Relaxed point defects in WN18 (P-3)

Each is one defect in a periodic cell, named by the atoms that it adds and removes. Nearby atoms may have rearranged, and its site needn't be the most stable one. Unless it was free, the lattice is the bulk crystal's, which may come from another functional.

One interstitial N atom (N109W6, charge +3), loosely relaxed in r2SCAN+rVV10:
115
Lattice="9.2773 0 -7.2616 -4.6387 8.0344 -7.2616 4.6387 8.0344 7.2616" pbc="T T T"
N 6.058 13.045 -8.806
N 5.622 6.471 -8.579
N 8.032 4.309 -8.473
N 5.14 5.443 -8.427
N 2.732 7.973 -8.442
N 2.081 8.915 -8.396
N 5.531 9.805 -8.426
N 6.676 9.836 -8.397
N 7.887 9.84 -8.395
N 1.422 9.933 -8.405
N 4.591 4.365 -8.323
N -0.28 6.826 -8.334
W 4.629 2.716 -7.268
W 9.258 5.283 -7.223
W 0.173 5.409 -7.033
N 4.841 11.6 -6.358
N 5.976 14.255 -6.377
N 7.185 14.252 -6.222
N 8.736 2.544 -6.123
N 9.265 3.637 -6.149
N 7.843 6.126 -6.141
N 7.189 7.147 -6.136
N 6.542 8.09 -6.075
N 0.342 9.115 -6.119
N 9.524 9.132 -6.056
N 7.747 11.259 -6.115
N 1.286 11.702 -6.096
N 8.27 1.501 -6.04
N 3.175 3.297 -6.005
N 5.9 3.652 -6.047
N -1.32 6.099 -6.004
N 1.496 6.238 -5.959
N -2.058 7.069 -6.004
N 8.309 14.311 -6.023
N 2.711 6.353 -5.926
N -2.765 7.964 -5.943
N 3.833 6.52 -5.805
N 4.374 10.861 -5.627
N 5.416 0.889 -5.018
N 2.715 2.836 -4.983
N 5.847 4.222 -4.982
N 10.097 8.851 -5.028
N 0.734 9.088 -4.979
N 3.953 9.841 -4.984
N -1.929 10.808 -5.001
N 7.331 10.927 -5.031
N 1.21 12.292 -5.041
N 10.333 12.274 -4.997
N 10.616 8.521 -4.057
N 5.945 0.603 -4.037
N 2.229 2.445 -4.017
N 5.861 4.785 -3.979
N -2.464 10.475 -4.041
N 6.855 10.656 -4.015
N 10.259 12.844 -4.004
N 1.225 12.87 -4.045
N 1.118 9.001 -3.892
N 3.588 10.037 -3.736
N 3.664 11.332 -3.421
N -1.091 3.21 -3.293
N -1.258 7.38 -3.254
N 7.735 7.686 -3.342
N 8.261 2.928 -3.244
N 2.434 5.444 -3.219
N 6.963 13.592 -3.206
N 3.422 15.251 -3.204
N 11.42 5.217 -2.491
N 8.306 7.362 -2.407
N 8.205 3.618 -2.336
N -1.138 3.758 -2.283
N -0.776 7.087 -2.251
N 1.929 5.109 -2.241
N 3.44 11.666 -2.236
N 6.528 13.257 -2.202
N 3.882 15.022 -2.177
N 8.076 4.358 -1.372
N 5.619 6.456 -1.354
N 8.938 7.112 -1.395
N 0.896 1.565 -1.314
N 2.714 7.863 -1.281
N 11.996 8.002 -1.342
N 5.472 9.772 -1.313
N 3.347 12.278 -1.278
N 2.024 1.711 -1.189
N 1.455 4.714 -1.202
N 5.138 5.427 -1.213
N -0.255 6.859 -1.185
N 2.107 8.824 -1.16
N 11.333 8.928 -1.212
N 6.61 9.864 -1.167
N 0.565 13.37 -1.169
N 1.067 14.398 -1.249
N 3.231 1.839 -1.12
N 4.592 4.35 -1.114
N 1.499 9.877 -1.099
N 7.811 9.923 -1.08
N 10.656 9.93 -1.132
N 0.013 12.29 -1.145
N 6.109 12.845 -1.133
W 9.256 5.547 -0.354
W 4.625 2.704 -0.077
W 0.035 10.65 -0.048
N 7.856 6.098 0.874
N 1.408 6.102 1.122
N 2.618 6.194 1.122
N 4.712 11.725 1.073
N 3.223 3.184 1.243
N 3.755 6.315 1.18
N 7.135 7.035 1.161
N 9.487 9.159 1.201
N 4.159 10.646 1.176
N 1.194 11.694 1.206
N 3.682 9.62 1.325
N 6.452 7.911 1.432
N 2.845 5.387 3.881

One interstitial N atom (N109W6, charge -1), loosely relaxed in r2SCAN+rVV10:
115
Lattice="9.2773 0 -7.2616 -4.6387 8.0344 -7.2616 4.6387 8.0344 7.2616" pbc="T T T"
N 3.747 8.019 -10.005
N 3.003 8.429 -9.24
N 5.593 9.807 -8.554
N 8.112 4.328 -8.458
N 5.701 6.38 -8.504
N -0.301 6.875 -8.523
N 6.733 9.847 -8.465
N 6.143 12.862 -8.475
N 4.552 4.324 -8.425
N 5.158 5.372 -8.442
N 7.943 9.858 -8.411
N 2.253 8.617 -8.244
N 1.471 9.678 -8.198
W 0.16 10.572 -7.351
W -0.068 5.397 -7.212
W 4.649 13.397 -7.239
N 7.935 6.136 -6.155
N -1.494 6.205 -6.157
N 1.353 6.256 -6.166
N 2.559 6.346 -6.16
N 4.715 11.778 -6.158
N 6.037 14.285 -6.16
N 8.766 2.657 -6.055
N 3.116 3.244 -6.071
N 5.809 3.708 -6.102
N 9.361 3.708 -6.138
N 3.698 6.458 -6.108
N 7.269 7.147 -6.14
N 6.608 8.08 -6.073
N 9.593 9.153 -6.071
N 7.827 11.252 -6.087
N 1.41 11.597 -6.08
N 7.244 14.329 -6.078
N -2.186 7.196 -6.05
N 4.234 10.67 -6.038
N 8.228 1.653 -5.927
N -2.866 8.102 -5.892
N 0.156 9.116 -5.904
N 3.82 9.618 -5.869
N 8.38 14.406 -5.949
N 5.712 4.372 -5.093
N -1.825 10.971 -5.079
N 1.151 12.192 -5.059
N 5.286 0.948 -4.973
N 2.667 2.836 -5.023
N 10.128 8.965 -5.003
N 7.377 10.84 -5.043
N 10.394 12.293 -4.993
N 0.802 8.913 -4.91
N 5.686 5.016 -4.142
N 6.899 10.488 -4.058
N -2.273 10.652 -4.061
N 0.99 12.773 -4.074
N 2.194 2.485 -4.036
N 1.396 8.661 -3.951
N 10.632 8.724 -3.997
N 10.333 12.852 -3.989
N 5.693 0.708 -3.926
N 2.513 5.441 -3.285
N 11.662 5.63 -3.25
N 7.945 7.362 -3.282
N 3.624 11.314 -3.262
N 6.856 13.464 -3.295
N 3.178 15.31 -3.275
N -1.068 3.131 -3.225
N 7.931 3.155 -3.214
N -1.353 7.26 -3.238
N 2.015 5.142 -2.292
N 11.21 5.257 -2.262
N -0.789 7.055 -2.258
N 8.462 7.115 -2.285
N 6.453 13.163 -2.259
N 3.737 15.087 -2.296
N -1.082 3.727 -2.241
N 8.032 3.756 -2.235
N 3.524 11.844 -2.248
N 2.789 7.968 -1.28
N 5.485 9.695 -1.32
N 0.956 14.496 -1.304
N 0.966 1.74 -1.161
N 3.324 1.692 -1.164
N 4.766 4.208 -1.209
N 8.067 4.365 -1.198
N 1.537 4.781 -1.243
N 5.223 5.321 -1.198
N 5.647 6.392 -1.247
N -0.19 6.899 -1.218
N 9.018 6.924 -1.229
N 12.047 8.019 -1.238
N 2.145 8.909 -1.178
N 11.364 8.934 -1.154
N 6.62 9.799 -1.207
N 3.366 12.368 -1.167
N 6.081 12.809 -1.165
N 0.507 13.449 -1.193
N 2.116 1.751 -1.123
N 1.491 9.928 -1.117
N 7.827 9.876 -1.139
N 10.669 9.927 -1.121
N -0.002 12.352 -1.124
W 0.054 10.711 -0.057
W 9.227 10.722 -0.057
W 0.096 5.333 0.017
N 3.236 3.303 1.115
N 1.493 6.184 1.083
N 7.854 6.166 1.099
N 7.183 7.172 1.142
N 2.699 6.287 1.171
N 6.526 8.106 1.234
N 9.487 9.163 1.177
N 4.109 10.705 1.194
N 1.245 11.733 1.205
N 4.62 11.802 1.167
N 3.827 6.421 1.305
N 3.653 9.656 1.275

One interstitial N atom (N109W6, charge -3), loosely relaxed in r2SCAN+rVV10:
115
Lattice="9.2773 0 -7.2616 -4.6387 8.0344 -7.2616 4.6387 8.0344 7.2616" pbc="T T T"
N 5.537 9.605 -8.567
N 8.057 4.295 -8.52
N 5.678 6.377 -8.515
N -0.039 6.969 -8.512
N 2.889 8.046 -8.534
N 6.667 9.739 -8.464
N 4.693 4.244 -8.369
N 5.212 5.334 -8.412
N 2.203 8.951 -8.396
N 7.876 9.853 -8.418
N 1.492 9.932 -8.322
N 6.052 12.632 -8.32
W 9.251 5.315 -7.258
W 0.019 10.694 -7.293
W 4.541 13.257 -7.017
N -1.535 5.952 -6.382
N -2.063 7.025 -6.271
N 9.307 3.671 -6.186
N 7.814 6.082 -6.184
N 8.805 2.575 -6.084
N 1.265 6.088 -6.115
N 2.462 6.215 -6.13
N 3.611 6.355 -6.096
N 7.18 7.108 -6.055
N -2.611 8.033 -6.134
N 0.255 9.14 -6.058
N 9.559 9.102 -6.145
N 7.796 11.207 -6.083
N 6.027 14.217 -6.058
N 7.229 14.253 -6.09
N 8.379 14.317 -6.078
N 3.221 3.207 -6.041
N 5.922 3.639 -6.024
N 1.123 11.724 -5.997
N 4.505 11.75 -6.02
N 8.366 1.527 -5.938
N 6.555 8.052 -5.889
N 4.455 10.498 -5.748
N 10.064 8.984 -5.05
N 5.558 0.929 -4.961
N 2.693 2.908 -5
N 5.733 4.247 -4.994
N 0.828 8.895 -5.025
N -1.94 10.825 -5.032
N 7.516 10.811 -4.974
N 10.419 12.266 -5.029
N 0.822 12.37 -5.016
N 4.31 9.984 -4.552
N 0.555 12.996 -4.093
N 6.122 0.736 -3.978
N 2.144 2.667 -4.018
N 5.605 4.842 -4.019
N 1.353 8.605 -4.044
N 10.545 8.812 -4.021
N -2.369 10.473 -4.024
N 10.414 12.85 -4.037
N 7.209 10.456 -3.924
N 3.244 11.759 -3.729
N 4.01 10.715 -3.486
N -1.034 3.135 -3.304
N -1.333 7.255 -3.321
N 7.18 13.442 -3.311
N 8.234 3.313 -3.24
N 2.447 5.573 -3.225
N 8.07 7.154 -3.232
N 3.42 15.675 -3.186
N 11.38 5.459 -3.149
N 2.984 12.541 -2.724
N -1.094 3.712 -2.311
N 1.954 5.213 -2.251
N -0.825 7.044 -2.311
N 6.748 13.13 -2.287
N 8.114 3.833 -2.214
N 8.531 7.003 -2.179
N 3.979 15.297 -2.249
N 11.013 5.069 -2.124
N 3.636 12.515 -1.611
N 0.932 14.49 -1.406
N 0.919 1.651 -1.31
N 5.634 6.426 -1.276
N 12.063 7.899 -1.321
N 2.761 8.004 -1.345
N 5.615 9.514 -1.314
N 2.056 1.757 -1.21
N 3.261 1.835 -1.155
N 1.482 4.786 -1.22
N 5.16 5.389 -1.17
N -0.285 6.884 -1.24
N 11.421 8.837 -1.171
N 2.118 8.945 -1.244
N 6.738 9.676 -1.167
N 1.456 9.959 -1.19
N 6.376 12.808 -1.186
N 0.48 13.452 -1.24
N 4.621 4.303 -1.122
N 7.935 4.338 -1.137
N 9.007 6.903 -1.079
N 7.94 9.807 -1.066
N 10.775 9.857 -1.073
N -0.037 12.361 -1.131
W 4.604 13.173 -0.248
W 0.001 10.713 -0.086
W 9.323 10.65 -0.004
N 4.646 11.55 0.933
N 1.346 6.192 1.099
N 2.552 6.297 1.139
N 4.07 10.497 1.053
N 3.092 3.19 1.158
N 3.686 6.436 1.217
N 3.556 9.484 1.241
N 1.215 11.671 1.186
N 7.718 6.099 1.303
N 7.155 7.168 1.258
N 6.568 8.157 1.304
N 9.594 9.115 1.264

One interstitial N atom (N109W6, charge +2, atomic moments summing to 0.7 μB), loosely relaxed in r2SCAN+rVV10:
115
Lattice="9.2773 0 -7.2616 -4.6387 8.0344 -7.2616 4.6387 8.0344 7.2616" pbc="T T T"
N 6.069 13.015 -8.765
N 5.604 6.467 -8.563
N 8.023 4.307 -8.474
N 5.134 5.432 -8.418
N -0.262 6.836 -8.368
N 2.744 7.959 -8.426
N 2.091 8.901 -8.392
N 5.553 9.803 -8.431
N 6.697 9.842 -8.398
N 1.426 9.914 -8.409
N 7.909 9.852 -8.399
N 4.597 4.349 -8.323
W 4.641 2.708 -7.258
W 9.259 5.296 -7.234
W 0.161 5.403 -7.055
N 4.779 11.701 -6.35
N 5.967 14.268 -6.368
N 9.26 3.649 -6.152
N 7.174 14.259 -6.214
N 8.266 1.514 -6.05
N 8.732 2.557 -6.129
N 7.843 6.129 -6.138
N 7.195 7.153 -6.136
N 6.553 8.101 -6.079
N 0.253 9.091 -6.129
N 9.568 9.12 -6.077
N 7.814 11.251 -6.095
N 1.26 11.656 -6.079
N 3.181 3.285 -6.003
N 5.903 3.654 -6.041
N -1.324 6.118 -6.027
N 1.493 6.23 -5.986
N -2.069 7.081 -6.021
N -2.784 7.969 -5.955
N 8.3 14.31 -6.02
N 2.703 6.353 -5.931
N 3.825 6.518 -5.801
N 4.295 10.932 -5.646
N 5.435 0.882 -5.007
N 2.714 2.822 -4.985
N 5.848 4.226 -4.978
N 10.12 8.849 -5.036
N 0.686 8.98 -5.004
N 3.888 9.947 -5.001
N -1.957 10.831 -5.017
N 7.365 10.929 -5.023
N 1.196 12.255 -5.03
N 10.366 12.271 -5.007
N 10.627 8.526 -4.056
N 5.97 0.595 -4.03
N 2.225 2.426 -4.024
N 5.86 4.792 -3.976
N -2.481 10.502 -4.048
N 6.869 10.669 -4.014
N 1.218 12.842 -4.039
N 10.264 12.842 -4.016
N 1.098 8.81 -3.943
N 3.636 10.102 -3.694
N 3.77 11.418 -3.364
N 8.243 2.915 -3.262
N -1.096 3.201 -3.289
N 7.728 7.68 -3.334
N 2.426 5.425 -3.232
N -1.379 7.307 -3.232
N 6.982 13.594 -3.203
N 3.424 15.251 -3.232
N 11.413 5.22 -2.456
N 8.195 3.614 -2.358
N 8.3 7.343 -2.402
N -1.146 3.753 -2.281
N 1.925 5.098 -2.25
N -0.843 7.054 -2.247
N 3.547 11.764 -2.206
N 6.554 13.257 -2.195
N 3.888 15.027 -2.206
N 8.076 4.355 -1.399
N 8.932 7.068 -1.401
N 0.877 1.579 -1.318
N 5.617 6.43 -1.34
N 2.717 7.878 -1.311
N 11.997 7.986 -1.336
N 1.071 14.424 -1.26
N 2.008 1.711 -1.201
N 1.452 4.712 -1.207
N 5.139 5.398 -1.203
N -0.267 6.855 -1.201
N 2.114 8.842 -1.191
N 11.338 8.914 -1.204
N 5.49 9.766 -1.248
N 3.381 12.357 -1.232
N 0.575 13.395 -1.17
N 3.216 1.82 -1.137
N 4.598 4.319 -1.11
N 1.506 9.894 -1.125
N 6.629 9.853 -1.131
N 7.834 9.906 -1.07
N 10.666 9.919 -1.119
N 0.025 12.315 -1.131
N 6.143 12.849 -1.124
W 9.245 5.513 -0.326
W 4.614 2.663 -0.067
W 0.054 10.665 -0.049
N 7.837 6.109 0.875
N 1.408 6.116 1.109
N 2.618 6.201 1.117
N 7.13 7.062 1.139
N 4.71 11.732 1.099
N 3.183 3.197 1.219
N 3.756 6.316 1.183
N 9.499 9.152 1.216
N 4.156 10.653 1.183
N 1.251 11.69 1.202
N 3.679 9.624 1.32
N 6.454 7.946 1.399
N 2.826 5.417 3.912

One interstitial N atom (N109W6, charge -2, atomic moments summing to 0.8 μB), loosely relaxed in r2SCAN+rVV10:
115
Lattice="9.2773 0 -7.2616 -4.6387 8.0344 -7.2616 4.6387 8.0344 7.2616" pbc="T T T"
N -0.041 6.937 -8.557
N 5.538 9.609 -8.557
N 8.056 4.3 -8.526
N 5.682 6.385 -8.52
N 2.872 8.041 -8.524
N 6.669 9.744 -8.457
N 4.71 4.246 -8.365
N 5.223 5.34 -8.414
N 2.184 8.947 -8.399
N 7.877 9.859 -8.411
N 1.471 9.927 -8.338
N 6.049 12.657 -8.311
W 9.246 5.315 -7.261
W 4.554 13.281 -7.011
N -1.492 5.968 -6.38
N -2.048 7.029 -6.267
N 9.299 3.68 -6.185
N 7.813 6.092 -6.185
N 8.799 2.583 -6.084
N 3.221 3.21 -6.055
N 1.28 6.094 -6.139
N 2.482 6.214 -6.132
N 3.625 6.354 -6.074
N 7.184 7.121 -6.062
N -2.621 8.02 -6.129
N 0.241 9.119 -6.077
N 9.564 9.115 -6.139
N 7.806 11.227 -6.078
N 7.241 14.259 -6.085
N 8.388 14.344 -6.072
N 5.923 3.641 -6.01
N 1.116 11.701 -6.002
N 4.53 11.746 -5.981
N 6.038 14.194 -6.042
N 8.361 1.534 -5.939
N 6.562 8.068 -5.901
N 4.462 10.518 -5.74
N 5.556 0.92 -4.96
N 2.688 2.904 -5.017
N 5.743 4.255 -4.982
N 0.817 8.893 -5.041
N 10.069 8.987 -5.045
N -1.957 10.813 -5.034
N 7.523 10.838 -4.969
N 0.811 12.345 -5.021
N 10.425 12.281 -5.043
N 4.297 9.965 -4.534
N 1.348 8.62 -4.058
N 10.412 12.869 -4.054
N 0.546 12.97 -4.096
N 6.116 0.716 -3.978
N 2.134 2.659 -4.039
N 5.624 4.857 -4.011
N 10.55 8.807 -4.017
N -2.39 10.467 -4.027
N 7.208 10.491 -3.919
N 3.264 11.781 -3.733
N 3.922 10.676 -3.49
N -1.042 3.158 -3.32
N -1.326 7.265 -3.322
N 7.202 13.472 -3.308
N 8.222 3.306 -3.2
N 11.386 5.446 -3.152
N 2.446 5.571 -3.225
N 8.08 7.147 -3.217
N 3.397 15.646 -3.214
N 2.969 12.513 -2.683
N -1.1 3.727 -2.322
N 1.951 5.21 -2.253
N -0.821 7.048 -2.312
N 6.77 13.156 -2.287
N 3.965 15.274 -2.282
N 8.112 3.824 -2.173
N 8.536 6.986 -2.167
N 11.017 5.069 -2.124
N 3.636 12.514 -1.609
N 0.941 14.49 -1.397
N 0.895 1.645 -1.321
N 5.638 6.412 -1.264
N 12.059 7.892 -1.321
N 2.76 8.001 -1.341
N 5.633 9.524 -1.307
N 2.031 1.748 -1.22
N 3.238 1.824 -1.165
N 1.477 4.783 -1.223
N 5.154 5.379 -1.165
N -0.282 6.883 -1.24
N 11.427 8.835 -1.169
N 2.117 8.944 -1.243
N 6.759 9.678 -1.169
N 1.459 9.96 -1.191
N 6.391 12.824 -1.191
N 0.482 13.454 -1.238
N 4.606 4.299 -1.121
N 7.944 4.33 -1.093
N 9.003 6.881 -1.061
N 7.961 9.801 -1.074
N 10.792 9.862 -1.066
N -0.039 12.364 -1.136
W 4.64 13.198 -0.231
W 0.005 10.715 -0.087
W 4.631 2.649 -0.043
W 9.346 10.653 0
N 4.617 11.548 0.867
N 4.061 10.492 1.037
N 1.348 6.191 1.092
N 2.555 6.293 1.135
N 3.08 3.174 1.155
N 3.689 6.429 1.216
N 1.227 11.682 1.173
N 7.733 6.107 1.302
N 7.141 7.163 1.264
N 6.537 8.139 1.313
N 9.594 9.114 1.265
N 3.566 9.478 1.258

W in place of one N atom (N107W7, charge +1), loosely relaxed in r2SCAN+rVV10:
114
Lattice="9.2773 0 -7.2616 -4.6387 8.0344 -7.2616 4.6387 8.0344 7.2616" pbc="T T T"
W 3.608 10.79 -8.994
N 5.44 9.94 -8.847
N 5.427 6.56 -8.607
N 6.583 9.946 -8.601
N 8.025 4.394 -8.537
N 5.046 5.485 -8.464
N 2.283 7.643 -8.454
N 4.599 4.365 -8.381
N -0.391 6.77 -8.419
N 1.997 8.741 -8.42
N 7.735 9.889 -8.417
N 1.734 9.956 -8.424
N 6.296 13.108 -8.304
W 4.647 2.738 -7.268
W 9.263 5.342 -7.277
W 9.281 10.708 -7.17
N 3.839 10.006 -6.307
N 9.286 3.693 -6.225
N 7.84 6.161 -6.203
N 7.171 7.169 -6.176
N 8.768 2.601 -6.142
N 3.151 3.333 -6.056
N 5.866 3.755 -6.055
N -1.51 6.007 -6.107
N 1.309 6.05 -6.112
N 2.508 6.208 -6.056
N -2.099 7.067 -6.096
N 6.509 8.103 -6.112
N 0.344 9.128 -6.148
N 6.107 14.518 -6.062
N 8.315 1.557 -6.002
N 3.632 6.41 -5.952
N -2.681 8.052 -6.044
N 9.52 9.12 -6.005
N 4.339 11.013 -6.022
N 7.787 11.21 -5.983
N 1.179 11.716 -6.02
N 7.308 14.424 -5.976
N 8.451 14.364 -5.881
N 4.855 12.071 -5.791
N 0.97 8.908 -5.127
N -1.944 10.885 -5.1
N 2.728 2.943 -4.993
N 5.753 4.345 -5.003
N 10.067 8.844 -4.96
N 1.165 12.307 -4.964
N 5.392 1.018 -4.923
N 7.331 10.769 -4.947
N 10.417 12.248 -4.933
N 1.527 8.642 -4.162
N -2.414 10.596 -4.094
N 2.278 2.603 -3.991
N 5.706 4.925 -4.014
N 10.592 8.546 -3.984
N 6.861 10.392 -3.973
N 10.401 12.839 -3.951
N 1.191 12.889 -3.974
N 5.898 0.763 -3.922
N 8.052 3.081 -3.388
N 11.662 5.437 -3.257
N -1.271 7.447 -3.298
N 7.937 7.376 -3.257
N -1.087 3.084 -3.231
N 2.469 5.569 -3.227
N 3.489 11.005 -3.187
N 6.986 13.372 -3.24
N 3.269 15.284 -3.249
N -1.135 3.729 -2.279
N 1.958 5.199 -2.267
N -0.772 7.162 -2.3
N 8.485 7.224 -2.259
N 6.487 13.06 -2.251
N 11.272 5.269 -2.186
N 3.44 11.609 -2.21
N 3.745 15.012 -2.237
N 1.054 1.546 -1.394
N 2.183 1.671 -1.282
N 5.757 6.399 -1.294
N 2.715 7.969 -1.278
N 12.103 8.06 -1.302
N 0.909 14.449 -1.307
N 3.39 1.799 -1.187
N 4.744 4.274 -1.155
N 1.468 4.763 -1.249
N 5.289 5.361 -1.202
N -0.234 6.937 -1.241
N 9.076 7.141 -1.203
N 2.024 8.872 -1.158
N 11.414 8.964 -1.156
N 5.542 9.61 -1.222
N 3.324 12.224 -1.174
N 6.019 12.698 -1.197
N 6.672 9.776 -1.123
N 1.331 9.868 -1.083
N 7.874 9.915 -1.076
N 10.715 9.95 -1.058
N 0.456 13.412 -1.141
N 8.359 4.424 -1.016
N -0.044 12.316 -1.002
W 4.669 2.688 -0.025
W 9.318 5.62 0.082
W 4.556 13.226 0.056
N 3.127 3.193 1.082
N 1.406 6.169 1.074
N 2.615 6.194 1.128
N 7.814 6.341 1.101
N 4.599 11.59 1.14
N 3.756 6.25 1.224
N 7.092 7.305 1.226
N 4.045 10.514 1.203
N 9.487 9.245 1.278
N 3.547 9.489 1.314
N 1.24 11.647 1.278
N 6.388 8.192 1.399

W in place of one N atom (N107W7, charge +3), loosely relaxed in r2SCAN+rVV10:
114
Lattice="9.2773 0 -7.2616 -4.6387 8.0344 -7.2616 4.6387 8.0344 7.2616" pbc="T T T"
N 5.39 10.068 -8.966
W 3.56 10.855 -8.857
N 5.361 6.602 -8.683
N 8.044 4.342 -8.602
N 2.193 7.608 -8.551
N 6.519 10.048 -8.624
N 4.982 5.541 -8.487
N 4.526 4.426 -8.352
N -0.426 6.751 -8.392
N 1.983 8.713 -8.384
N 7.653 9.961 -8.391
N 1.784 9.934 -8.235
N 6.265 13.18 -8.219
W 0.029 10.709 -7.175
W 9.267 10.738 -7.157
N 3.97 10.094 -6.421
N 9.376 3.677 -6.312
N 7.83 6.085 -6.281
N 7.17 7.102 -6.257
N 8.858 2.591 -6.204
N 6.525 8.048 -6.2
N 3.156 3.358 -6.096
N 6.004 3.711 -6.124
N -1.54 6.005 -6.077
N 1.286 6.017 -6.105
N 2.483 6.198 -6.088
N -2.119 7.072 -6.072
N 8.376 1.561 -6.023
N 3.608 6.417 -6.021
N -2.688 8.065 -6.03
N 0.311 9.117 -6.043
N 9.488 9.129 -6.018
N 4.428 11.09 -6.04
N 6.131 14.661 -5.99
N 7.784 11.238 -5.938
N 1.159 11.699 -5.893
N 7.336 14.535 -5.872
N 4.878 12.165 -5.775
N 8.468 14.451 -5.734
N 6.521 3.702 -5.09
N 0.97 8.849 -5.055
N -1.981 10.973 -5.058
N 5.291 1.176 -4.993
N 2.751 2.985 -5.012
N 9.996 8.8 -4.97
N 7.302 10.713 -4.952
N 10.429 12.196 -4.899
N 1.169 12.383 -4.894
N 7.12 4.052 -4.062
N 1.554 8.537 -4.121
N 2.332 2.677 -3.992
N 10.489 8.45 -3.994
N 6.805 10.256 -4.027
N -2.473 10.744 -4.049
N 1.221 13.042 -3.955
N 5.747 1.016 -3.948
N 10.415 12.75 -3.896
N 7.67 3.144 -3.288
N 7.905 7.134 -3.294
N -1.362 7.582 -3.289
N 6.859 13.288 -3.278
N 2.782 5.532 -3.193
N 11.641 5.547 -3.165
N 3.455 11.056 -3.206
N 3.288 15.416 -3.205
N -1.099 3.644 -2.322
N 2.122 5.21 -2.307
N 8.435 7.058 -2.28
N -0.844 7.231 -2.322
N 6.391 12.997 -2.267
N 3.395 11.635 -2.213
N 3.734 15.064 -2.204
N 11.255 5.366 -2.098
N 1.11 1.528 -1.441
N 1.473 4.809 -1.37
N 2.232 1.66 -1.273
N 5.795 6.371 -1.254
N -0.282 6.938 -1.293
N 2.641 7.978 -1.275
N 12.054 8.173 -1.294
N 5.43 9.501 -1.301
N 0.865 14.503 -1.269
N 5.332 5.329 -1.151
N 8.992 7.042 -1.201
N 1.956 8.887 -1.167
N 11.314 9.042 -1.224
N 6.547 9.719 -1.209
N 7.753 9.899 -1.199
N 10.549 9.987 -1.212
N 3.27 12.219 -1.161
N 5.966 12.656 -1.188
N 3.433 1.793 -1.118
N 4.796 4.241 -1.094
N 1.274 9.892 -1.099
N 0.42 13.463 -1.102
N -0.073 12.362 -0.958
N 8.298 4.391 -0.869
W 9.099 10.773 -0.172
W 0.013 5.341 -0.13
W 4.5 13.21 0.074
W 9.398 5.742 0.212
N 1.399 6.169 0.989
N 3.108 3.219 1.116
N 2.606 6.207 1.096
N 4.561 11.563 1.14
N 3.741 6.278 1.241
N 7.91 6.478 1.208
N 9.473 9.314 1.154
N 3.997 10.489 1.187
N 7.108 7.382 1.297
N 3.49 9.468 1.288
N 1.244 11.639 1.287
N 6.347 8.225 1.443
N 3.605 11.008 4.009

W in place of one N atom (N107W7, charge +2, atomic moments summing to 0.8 μB), loosely relaxed in r2SCAN+rVV10:
114
Lattice="9.2773 0 -7.2616 -4.6387 8.0344 -7.2616 4.6387 8.0344 7.2616" pbc="T T T"
N 5.365 10.078 -8.959
W 3.561 10.895 -8.854
N 5.349 6.622 -8.72
N 8.054 4.326 -8.605
N 6.496 10.057 -8.617
N 4.97 5.558 -8.527
N 2.22 7.609 -8.505
N 4.518 4.443 -8.391
N -0.421 6.748 -8.393
N 2.007 8.717 -8.359
N 7.633 9.979 -8.369
N 1.788 9.936 -8.236
N 6.282 13.229 -8.224
W 0.059 10.707 -7.179
W 9.219 10.717 -7.185
N 3.958 10.136 -6.451
N 9.38 3.663 -6.31
N 7.822 6.058 -6.278
N 8.862 2.577 -6.198
N 5.941 3.723 -6.154
N 7.153 7.07 -6.244
N 6.499 8.007 -6.176
N 3.134 3.371 -6.098
N -1.538 6.004 -6.076
N 1.282 6.007 -6.1
N 2.479 6.191 -6.081
N -2.11 7.075 -6.064
N 8.382 1.547 -6.013
N 3.602 6.414 -6.01
N -2.671 8.072 -6.015
N 0.331 9.115 -6.041
N 9.437 9.088 -6.036
N 4.422 11.123 -6.041
N 6.16 14.674 -5.975
N 7.754 11.238 -5.941
N 1.173 11.707 -5.891
N 7.361 14.535 -5.857
N 4.876 12.187 -5.755
N 8.494 14.443 -5.727
N 6.49 3.598 -5.131
N 0.988 8.845 -5.053
N -1.976 10.964 -5.062
N 5.31 1.165 -4.994
N 2.731 2.985 -5.021
N 9.985 8.82 -4.991
N 7.294 10.717 -4.946
N 10.427 12.173 -4.907
N 1.172 12.389 -4.891
N 7.08 3.99 -4.1
N 1.571 8.53 -4.118
N -2.481 10.736 -4.059
N 5.79 0.988 -3.96
N 2.313 2.661 -4.003
N 10.5 8.507 -4.011
N 6.817 10.26 -4.009
N 1.214 13.047 -3.951
N 10.438 12.729 -3.903
N 7.65 3.157 -3.289
N 7.93 7.127 -3.302
N -1.348 7.602 -3.283
N 6.861 13.304 -3.272
N 2.787 5.524 -3.181
N 11.664 5.531 -3.176
N 3.435 11.038 -3.2
N 3.284 15.414 -3.202
N -1.084 3.628 -2.325
N 2.126 5.204 -2.295
N 8.452 7.088 -2.281
N -0.841 7.237 -2.316
N 6.392 13.004 -2.265
N 3.384 11.623 -2.211
N 3.735 15.063 -2.203
N 11.271 5.379 -2.106
N 1.127 1.528 -1.432
N 1.477 4.804 -1.358
N 2.249 1.66 -1.269
N 5.796 6.379 -1.268
N -0.289 6.929 -1.287
N 2.638 7.971 -1.262
N 12.052 8.179 -1.306
N 5.439 9.509 -1.286
N 5.34 5.334 -1.157
N 8.996 7.113 -1.197
N 1.943 8.875 -1.171
N 11.313 9.051 -1.231
N 6.559 9.724 -1.197
N 7.76 9.906 -1.18
N 10.555 9.999 -1.21
N 3.269 12.217 -1.163
N 5.963 12.653 -1.191
N 0.91 14.483 -1.226
N 3.451 1.791 -1.123
N 4.813 4.242 -1.095
N 1.249 9.871 -1.123
N 0.444 13.445 -1.084
N -0.088 12.359 -0.993
N 8.341 4.437 -0.845
W 9.118 10.806 -0.157
W 0.005 5.335 -0.122
W 4.499 13.202 0.074
W 9.394 5.782 0.209
N 1.393 6.158 1
N 3.126 3.208 1.117
N 2.599 6.199 1.101
N 4.549 11.557 1.137
N 3.735 6.271 1.239
N 7.889 6.495 1.21
N 9.459 9.317 1.171
N 3.987 10.482 1.182
N 7.089 7.4 1.298
N 3.483 9.459 1.279
N 1.212 11.617 1.28
N 6.325 8.241 1.442
N 3.624 10.993 4.007
